Relaxed surfaces of NbSiO4 (Pmmn)

Miller indices refer to the conventional cell with roughly a = 6.2 Å, b = 5.5 Å, c = 8.3 Å. A slab's termination, or an adsorbate's site, needn't be the most stable one. Unless it was free, the lattice is the bulk crystal's, which may come from another functional.

A (110) slab (12 Nb, 48 O and 12 Si atoms), relaxed in r2SCAN with the first 24 atoms held:
72
Lattice="8.1526 0 0 0 8.2607 0 0 0 26.2521" pbc="T T F"
O 4.234 1.113 11.513
O 3.918 5.244 11.513
O 2.304 2.961 11.564
O 5.849 7.091 11.564
Nb 6.165 0.88 11.734
O 6.36 3.053 11.662
Nb 1.988 5.01 11.734
O 1.792 7.183 11.662
O 8.095 0.827 11.783
O 0.057 4.958 11.783
Si 7.24 4.011 12.677
Si 0.913 8.141 12.677
Nb 1.988 3.011 13.62
O 0.057 3.064 13.57
Nb 6.165 7.141 13.62
O 8.095 7.194 13.57
O 1.792 0.838 13.692
O 6.36 4.968 13.692
O 5.849 0.93 13.79
O 3.918 2.777 13.84
O 2.304 5.061 13.79
O 4.234 6.908 13.84
Si 4.843 1.826 14.739
Si 3.31 5.956 14.739
O 1.85 1.538 5.456
O 6.303 5.668 5.456
Nb 1.616 1.433 7.122
Nb 6.536 5.563 7.122
O 7.917 1.112 7.432
O 0.235 5.242 7.432
O 5.916 3.746 7.636
O 2.236 7.877 7.636
O 1.944 3.235 7.791
O 6.209 7.365 7.791
Si 7.165 0.169 8.535
Si 0.987 4.299 8.535
Nb 6.09 3.29 9.425
O 8.019 3.465 9.366
Nb 2.062 7.42 9.425
O 0.133 7.596 9.366
O 6.351 1.177 9.562
O 1.801 5.307 9.562
O 2.271 1.081 9.741
O 4.209 2.932 9.684
O 5.882 5.211 9.741
O 3.944 7.062 9.684
Si 3.263 2.012 10.614
Si 4.889 6.143 10.614
O 3.963 0.881 15.669
O 5.808 2.756 15.695
O 4.189 5.012 15.669
O 2.344 6.887 15.695
O 1.747 2.805 15.825
O 6.406 6.935 15.825
O 0.121 0.54 15.882
Nb 2.025 0.693 15.902
O 8.032 4.671 15.882
Nb 6.128 4.823 15.902
Si 0.883 3.807 16.824
Si 7.27 7.937 16.824
O 6.353 0.726 17.624
O 1.8 4.857 17.624
Nb 6.144 2.701 17.658
Nb 2.009 6.831 17.658
O 8.053 2.957 17.844
O 0.1 7.087 17.844
O 2.399 0.719 17.934
O 5.754 4.849 17.934
O 4.397 2.414 18.5
O 3.756 6.544 18.5
Si 3.277 1.428 19.203
Si 4.876 5.559 19.203
